Relaxed structures from a DFT study of La in place of Zr at the 180° domain wall on (100) in polar orthorhombic (Pca21) ZrO2

They can include metastable forms and reference structures, such as a clean host or a free molecule. Learned potentials proposed many of the starting structures, and made any amorphous part.

The defect with the wall at one place (LaO128Zr63, charge -1), relaxed in r2SCAN+rVV10:
192
Lattice="5.0826 5.0604 0 -5.0826 5.0604 0 0.0006 -0.3005 42.2086" pbc="T T T"
O -1.297 3.89 0.134
O 3.786 3.89 0.134
O -3.868 6.158 0.474
O 1.215 6.158 0.474
Zr -0.188 2.455 1.167
Zr -0.188 7.516 1.167
Zr -2.692 4.824 1.46
Zr 2.391 4.824 1.46
O -1.034 5.916 2.119
O 4.048 5.916 2.119
O 1.117 3.461 2.491
O 1.118 8.521 2.491
O -1.43 3.483 2.751
O -1.43 8.543 2.751
O -3.502 5.872 3.189
O 1.58 5.872 3.189
Zr -0.175 4.841 3.795
Zr -0.175 9.901 3.795
Zr 2.382 2.454 4.101
Zr 2.383 7.514 4.101
O -0.901 1.458 4.682
O -0.901 6.519 4.682
O 1.128 3.836 5.138
O 1.128 8.896 5.138
O -1.416 3.838 5.366
O 3.667 3.838 5.366
O -3.423 6.519 5.854
O 1.66 6.519 5.854
Zr -0.151 2.48 6.428
Zr -0.151 7.541 6.428
Zr -2.683 4.839 6.742
Zr 2.399 4.839 6.742
O -0.856 5.838 7.281
O 4.226 5.839 7.281
O 1.143 3.469 7.784
O 1.143 8.529 7.784
O -1.398 3.472 7.988
O -1.398 8.532 7.987
O -3.386 5.845 8.495
O 1.697 5.845 8.495
Zr -0.134 4.843 9.059
Zr -0.134 9.903 9.058
Zr 2.412 2.481 9.379
Zr 2.413 7.541 9.379
O -0.83 1.491 9.9
O -0.831 6.551 9.899
O -3.925 3.863 10.418
O 1.157 3.863 10.418
O -1.385 3.855 10.614
O 3.698 3.857 10.612
O -3.367 6.55 11.126
O 1.715 6.551 11.125
Zr -0.117 2.495 11.693
Zr -0.117 7.555 11.691
Zr -2.654 4.853 12.013
Zr 2.427 4.853 12.013
O -0.817 0.789 12.527
O -0.815 5.847 12.523
O 1.172 3.476 13.047
O 1.172 8.536 13.047
O -1.367 3.489 13.248
O -1.369 8.547 13.242
O -3.355 5.855 13.749
O 1.727 5.855 13.748
Zr -0.103 4.856 14.328
Zr -0.102 9.912 14.326
Zr 2.441 2.491 14.643
Zr 2.441 7.554 14.647
O -0.807 1.494 15.163
O -0.814 6.557 15.154
O -3.893 3.878 15.671
O 1.186 3.872 15.67
O -1.355 3.854 15.894
O 3.731 3.864 15.877
O 1.723 6.549 16.355
O -3.363 6.553 16.366
Zr -0.084 2.501 16.967
Zr -0.083 7.566 16.966
Zr -2.626 4.879 17.289
Zr 2.449 4.868 17.267
O -0.848 0.831 17.819
O -0.813 5.876 17.787
O 1.202 3.505 18.287
O 1.209 8.56 18.291
O -1.342 8.542 18.52
O -1.321 3.532 18.557
O 1.697 5.906 18.944
O -3.411 5.92 18.963
Zr -0.048 4.88 19.611
Zr 4.996 4.867 19.603
Zr -2.569 2.491 19.92
Zr 2.416 2.507 19.905
O -0.756 1.501 20.503
O -1.023 6.39 20.471
O 1.146 3.811 20.937
O -3.81 3.911 20.88
O 3.673 3.975 21.109
O -1.323 3.815 21.312
O 1.723 6.395 21.43
O -3.4 6.541 21.672
Zr -0.011 2.462 22.387
La -0.038 7.507 22.381
Zr -2.572 4.896 22.513
Zr 2.472 4.895 22.515
O -1.376 1.239 23.278
O 1.261 3.663 23.592
O -1.402 6.125 23.594
O -3.709 3.774 23.754
O -1.187 3.62 23.934
O 3.76 3.755 24.004
O 1.028 1.224 24.243
O 1.23 6.146 24.186
Zr -2.427 2.369 24.956
Zr 2.56 2.377 24.978
Zr -0.014 4.849 25.154
Zr 0.073 9.842 25.224
O 3.492 5.86 25.928
O -1.642 5.869 26.002
O 1.297 3.457 26.259
O 1.323 8.462 26.3
O -1.219 3.445 26.559
O -1.225 8.493 26.587
O 0.867 5.849 26.947
O 0.883 0.776 26.981
Zr -2.463 4.778 27.592
Zr 2.601 4.796 27.556
Zr 0.062 2.414 27.852
Zr 0.06 7.467 27.87
O -1.705 6.443 28.528
O 3.361 6.461 28.485
O 1.321 3.77 28.926
O -3.766 3.77 28.952
O -1.212 3.782 29.182
O 3.862 3.792 29.188
O 0.808 1.4 29.655
O 0.825 6.447 29.653
Zr -2.464 2.41 30.201
Zr 2.615 2.416 30.199
Zr -5.007 4.778 30.512
Zr 0.074 4.78 30.513
O -1.73 5.794 31.111
O 3.35 5.793 31.103
O 1.339 3.426 31.584
O 1.342 8.48 31.589
O -1.2 3.411 31.805
O -1.2 8.473 31.807
O 0.807 0.732 32.304
O 0.806 5.793 32.303
Zr -2.451 4.793 32.834
Zr 2.631 4.794 32.834
Zr 0.094 2.428 33.15
Zr 0.093 7.489 33.151
O -1.726 6.481 33.73
O 3.357 6.482 33.727
O -3.726 3.797 34.222
O 1.357 3.796 34.22
O -1.183 3.802 34.436
O 3.899 3.803 34.437
O 0.823 1.429 34.932
O 0.825 6.489 34.931
Zr -2.438 2.432 35.471
Zr 2.644 2.431 35.471
Zr -4.971 4.792 35.784
Zr 0.112 4.792 35.784
O -1.694 5.816 36.367
O 3.388 5.816 36.367
O -3.706 3.436 36.848
O 1.377 3.436 36.847
O -1.167 3.436 37.08
O -1.167 8.497 37.08
O 0.865 0.755 37.533
O 0.865 5.816 37.533
Zr -2.421 4.819 38.112
Zr 2.662 4.819 38.112
Zr 0.136 2.431 38.417
Zr 0.136 7.492 38.418
O -1.617 1.398 39.031
O -1.617 6.459 39.031
O -3.691 3.788 39.464
O 1.391 3.788 39.464
O -1.156 3.811 39.726
O 3.927 3.811 39.726
O 0.996 1.356 40.099
O 0.997 6.416 40.099
Zr -2.429 2.448 40.753
Zr 2.654 2.448 40.753
Zr -4.933 4.816 41.046
Zr 0.15 4.816 41.045
O -1.253 1.113 41.745
O -1.253 6.174 41.745
O 1.258 3.382 42.082
O 1.258 8.442 42.082

The defect with the wall at one place (LaO128Zr63, charge -1), relaxed in r2SCAN+rVV10:
192
Lattice="5.0826 5.0604 0 -5.0826 5.0604 0 0.0006 -0.3005 42.2086" pbc="T T T"
O -1.289 3.884 0.133
O 3.794 3.884 0.133
O -3.864 6.136 0.49
O 1.218 6.136 0.49
Zr -0.202 2.423 1.167
Zr -0.202 7.483 1.167
Zr -2.704 4.779 1.472
Zr 2.378 4.779 1.472
O -1.042 5.873 2.116
O 4.04 5.873 2.116
O 1.103 3.407 2.499
O 1.103 8.467 2.499
O -1.448 3.433 2.749
O -1.448 8.493 2.749
O -3.516 5.809 3.2
O 1.567 5.809 3.2
Zr -0.193 4.781 3.799
Zr -0.193 9.841 3.799
Zr 2.36 2.396 4.106
Zr 2.361 7.456 4.106
O -0.925 1.393 4.68
O -0.925 6.454 4.68
O 1.098 3.765 5.145
O 1.098 8.825 5.145
O -1.444 3.768 5.365
O 3.639 3.768 5.365
O -3.447 6.446 5.856
O 1.636 6.446 5.856
Zr -0.187 2.395 6.43
Zr -0.187 7.455 6.43
Zr -2.721 4.756 6.745
Zr 2.361 4.756 6.744
O -0.889 5.747 7.278
O 4.194 5.747 7.278
O 1.105 3.375 7.788
O 1.105 8.435 7.788
O -1.441 3.376 7.985
O -1.441 8.436 7.984
O -3.427 5.744 8.496
O 1.655 5.744 8.496
Zr -0.177 4.737 9.059
Zr -0.177 9.797 9.059
Zr 2.367 2.38 9.38
Zr 2.368 7.44 9.38
O -0.876 1.383 9.894
O -0.877 6.444 9.893
O 1.105 3.749 10.422
O 1.105 8.809 10.422
O -1.435 3.743 10.609
O 3.647 3.744 10.608
O -3.412 6.434 11.125
O 1.671 6.434 11.125
Zr -0.174 2.366 11.691
Zr -0.174 7.426 11.689
Zr -2.712 4.726 12.013
Zr 2.369 4.727 12.012
O -0.863 5.708 12.514
O 4.216 5.712 12.517
O 1.111 8.397 13.049
O 1.111 3.338 13.05
O -1.433 3.347 13.236
O -1.433 8.406 13.23
O -3.409 5.708 13.751
O 1.672 5.706 13.754
Zr -0.168 4.704 14.325
Zr -0.166 9.76 14.321
Zr 2.376 2.352 14.641
Zr 2.377 7.409 14.646
O -0.86 1.351 15.143
O -0.866 6.418 15.132
O 1.112 3.72 15.68
O 1.115 8.78 15.676
O -1.426 3.699 15.868
O 3.655 3.715 15.86
O -3.411 6.401 16.369
O 1.686 6.402 16.376
Zr -0.161 2.327 16.949
Zr -0.163 7.392 16.955
Zr -2.702 4.705 17.279
Zr 2.375 4.697 17.277
O -0.836 5.656 17.731
O 4.2 5.688 17.782
O 1.123 3.308 18.303
O 1.125 8.371 18.298
O -1.416 3.324 18.511
O -1.427 8.353 18.478
O -3.416 5.702 18.98
O 1.668 5.687 19.017
Zr -0.15 4.652 19.584
Zr -0.153 9.721 19.584
Zr 2.358 2.335 19.903
Zr 2.442 7.375 19.913
O -0.972 6.28 20.34
O -0.728 1.372 20.395
O 1.179 8.776 20.896
O 1.089 3.688 20.978
O 3.604 3.766 21.063
O -1.415 3.659 21.254
O 1.933 6.324 21.612
O -3.367 6.396 21.693
Zr -0.15 2.265 22.28
La -0.13 7.23 22.346
Zr 2.429 4.639 22.561
Zr -2.766 4.669 22.557
O 4.217 5.585 23.107
O -1.159 5.513 23.383
O 1.108 3.36 23.607
O 1.203 8.501 23.768
O -1.362 3.065 23.94
O -1.479 8.429 24.028
O 1.373 5.822 24.205
O -3.68 5.873 24.281
Zr -0.187 4.546 24.923
Zr -0.127 9.75 24.974
Zr 2.37 2.265 25.247
Zr 2.303 7.323 25.237
O 3.674 5.932 25.924
O -1.35 5.936 25.984
O -3.837 3.706 26.332
O 1.257 3.687 26.293
O -1.28 3.461 26.56
O -1.265 8.543 26.613
O 1.252 1.192 26.915
O 1.273 6.272 26.912
Zr -2.385 4.917 27.57
Zr 2.69 4.919 27.575
Zr 0.125 2.558 27.875
Zr 0.117 7.616 27.883
O -1.526 1.447 28.547
O -1.541 6.507 28.569
O -3.679 3.899 28.945
O 1.402 3.899 28.928
O -1.134 3.886 29.187
O 3.945 3.885 29.21
O 0.933 1.496 29.642
O 0.945 6.545 29.64
Zr -2.38 2.511 30.203
Zr 2.701 2.509 30.21
Zr -4.929 4.897 30.515
Zr 0.15 4.898 30.515
O -1.64 5.901 31.136
O 3.44 5.903 31.131
O -3.67 3.516 31.582
O 1.409 3.522 31.578
O -1.127 3.508 31.808
O -1.128 8.57 31.816
O 0.891 0.828 32.301
O 0.886 5.888 32.301
Zr -2.385 4.869 32.842
Zr 2.696 4.872 32.841
Zr 0.154 2.51 33.152
Zr 0.153 7.571 33.154
O -1.656 1.495 33.738
O -1.657 6.553 33.74
O -3.667 3.866 34.222
O 1.415 3.865 34.22
O -1.129 3.87 34.438
O 3.953 3.87 34.441
O 0.88 1.491 34.932
O 0.882 6.551 34.932
Zr -2.382 2.489 35.477
Zr 2.7 2.489 35.476
Zr -4.919 4.854 35.787
Zr 0.164 4.854 35.786
O -1.648 5.866 36.371
O 3.434 5.867 36.371
O -3.662 3.483 36.849
O 1.42 3.483 36.848
O -1.121 3.484 37.078
O -1.121 8.544 37.079
O 0.909 0.799 37.536
O 0.909 5.859 37.536
Zr -2.382 4.853 38.114
Zr 2.7 4.853 38.115
Zr 0.17 2.466 38.42
Zr 0.17 7.526 38.42
O -1.585 1.436 39.024
O -1.586 6.496 39.024
O -3.658 3.813 39.468
O 1.425 3.812 39.468
O -1.126 3.841 39.723
O 3.956 3.841 39.723
O 1.022 1.372 40.104
O 1.023 6.432 40.104
Zr -2.4 2.468 40.748
Zr 2.682 2.468 40.748
Zr -4.903 4.824 41.053
Zr 0.18 4.824 41.053
O -1.24 1.111 41.731
O -1.24 6.171 41.731
O 1.266 3.363 42.087
O 1.266 8.423 42.087

The defect with the wall at one place (LaO128Zr63, charge -1), relaxed in r2SCAN+rVV10:
192
Lattice="5.0826 5.0604 0 -5.0826 5.0604 0 0.0006 -0.3005 42.2086" pbc="T T T"
O -1.298 3.887 0.137
O 3.784 3.887 0.137
O -3.869 6.159 0.472
O 1.214 6.159 0.472
Zr -0.188 2.457 1.172
Zr -0.188 7.518 1.172
Zr -2.695 4.827 1.462
Zr 2.388 4.827 1.462
O -1.042 5.923 2.117
O 4.041 5.923 2.117
O 1.108 3.475 2.494
O 1.108 8.535 2.494
O -1.438 3.493 2.754
O -1.438 8.553 2.754
O -3.513 5.888 3.186
O 1.57 5.888 3.186
Zr -0.19 4.861 3.797
Zr 4.892 4.861 3.797
Zr 2.364 2.473 4.104
Zr 2.364 7.534 4.104
O -0.918 1.481 4.68
O -0.918 6.541 4.68
O 1.107 3.86 5.141
O 1.107 8.921 5.141
O -1.439 3.864 5.366
O 3.643 3.864 5.366
O -3.447 6.546 5.854
O 1.636 6.546 5.854
Zr -0.177 2.51 6.43
Zr -0.177 7.57 6.43
Zr -2.711 4.866 6.745
Zr 2.371 4.866 6.745
O -0.886 5.87 7.278
O 4.196 5.87 7.278
O 1.11 3.503 7.787
O 1.11 8.564 7.787
O -1.431 3.505 7.987
O -1.431 8.565 7.986
O -3.417 5.88 8.495
O 1.666 5.88 8.495
Zr -0.172 4.885 9.059
Zr 4.91 4.885 9.059
Zr 2.372 2.522 9.381
Zr 2.373 7.583 9.381
O -0.866 1.538 9.895
O -0.866 6.598 9.894
O -3.968 3.91 10.421
O 1.114 3.91 10.421
O -1.43 3.904 10.608
O 3.652 3.905 10.607
O -3.408 6.602 11.127
O 1.675 6.602 11.127
Zr -0.164 2.548 11.692
Zr -0.164 7.608 11.691
Zr -2.702 4.901 12.014
Zr 2.38 4.902 12.014
O -0.86 0.837 12.517
O -0.857 5.894 12.514
O 1.117 3.532 13.054
O 1.117 8.591 13.052
O -1.422 3.54 13.237
O -1.423 8.6 13.231
O -3.394 5.908 13.752
O 1.687 5.906 13.755
Zr -0.162 4.919 14.325
Zr 4.922 4.914 14.322
Zr 2.383 2.561 14.643
Zr 2.383 7.617 14.648
O -0.846 1.572 15.144
O -0.851 6.64 15.132
O -3.959 3.947 15.678
O 1.122 3.947 15.683
O -1.421 3.928 15.864
O 3.66 3.942 15.86
O 1.681 1.577 16.373
O 1.695 6.638 16.383
Zr -0.15 2.576 16.951
Zr -0.153 7.64 16.959
Zr -2.69 4.945 17.278
Zr 2.387 4.936 17.283
O -0.823 5.902 17.726
O -0.868 0.876 17.778
O 1.127 3.567 18.314
O 1.13 8.63 18.305
O -1.407 3.58 18.501
O 3.664 3.551 18.479
O 1.691 5.949 19.026
O -3.39 5.967 18.984
Zr -0.149 4.934 19.583
Zr 4.938 4.944 19.583
Zr -2.636 2.594 19.91
Zr 2.365 2.606 19.914
O -0.939 6.587 20.322
O -0.701 1.668 20.385
O -3.888 4.021 20.902
O 1.102 3.994 20.996
O 3.609 4.079 21.056
O -1.409 3.96 21.211
O 1.962 6.647 21.638
O 1.745 1.645 21.721
Zr -0.15 2.601 22.261
La -0.13 7.577 22.334
Zr 2.433 4.945 22.569
Zr -2.74 4.955 22.574
O -0.805 0.854 23.104
O -1.052 5.786 23.277
O 1.102 3.646 23.637
O -3.896 3.74 23.788
O -1.402 3.436 23.897
O 3.593 3.73 24.018
O -3.518 6.101 24.343
O 1.502 6.086 24.251
Zr -0.2 4.924 24.913
Zr -0.143 -0.014 24.962
Zr -2.767 2.607 25.241
Zr 2.362 2.619 25.256
O -1.028 1.56 25.897
O -0.976 6.627 25.865
O -3.994 3.968 26.34
O 1.104 3.956 26.3
O -1.445 3.995 26.556
O 3.652 3.977 26.626
O 1.486 6.574 26.938
O 1.458 1.515 26.952
Zr -0.176 2.631 27.576
Zr -0.166 7.67 27.583
Zr -2.753 4.992 27.878
Zr 2.352 4.994 27.875
O -1.333 1.299 28.612
O -1.349 6.354 28.602
O 1.232 3.562 28.924
O 1.236 8.615 28.939
O -1.292 3.781 29.191
O 3.791 3.773 29.22
O -3.794 6.032 29.548
O 1.287 6.042 29.544
Zr -2.399 2.344 30.21
Zr -2.402 7.4 30.213
Zr 0.107 4.711 30.497
Zr 0.103 9.767 30.504
O -1.529 5.822 31.194
O 3.549 5.824 31.198
O 1.387 3.367 31.55
O 1.389 8.425 31.557
O -1.149 3.383 31.819
O -1.151 8.443 31.832
O 0.94 0.719 32.256
O 0.936 5.777 32.254
Zr -2.394 4.753 32.839
Zr 2.687 4.755 32.841
Zr 0.137 2.359 33.14
Zr 0.138 7.42 33.143
O -1.644 6.413 33.768
O 3.438 6.415 33.767
O -3.69 3.742 34.198
O 1.392 3.74 34.196
O -1.145 3.75 34.444
O 3.936 3.749 34.448
O 0.889 1.367 34.911
O 0.892 6.426 34.911
Zr -2.402 2.395 35.478
Zr -2.403 7.454 35.477
Zr -4.943 4.756 35.781
Zr 0.14 4.755 35.78
O -1.647 5.79 36.382
O 3.436 5.79 36.383
O -3.683 3.407 36.837
O 1.399 3.408 36.836
O -1.146 3.407 37.085
O -1.146 8.468 37.087
O 0.899 0.735 37.526
O 0.898 5.795 37.526
Zr -2.398 4.794 38.116
Zr 2.684 4.794 38.116
Zr 0.153 2.401 38.417
Zr 0.153 7.461 38.417
O -1.596 1.371 39.039
O -1.596 6.431 39.04
O -3.682 3.766 39.458
O 1.4 3.766 39.458
O -1.146 3.789 39.728
O 3.937 3.789 39.728
O 1.012 1.335 40.097
O 1.013 6.395 40.097
Zr -2.424 2.436 40.757
Zr 2.659 2.436 40.757
Zr -4.932 4.808 41.045
Zr 0.15 4.808 41.045
O -1.246 1.108 41.746
O -1.246 6.168 41.746
O 1.259 3.378 42.08
O 1.259 8.438 42.08
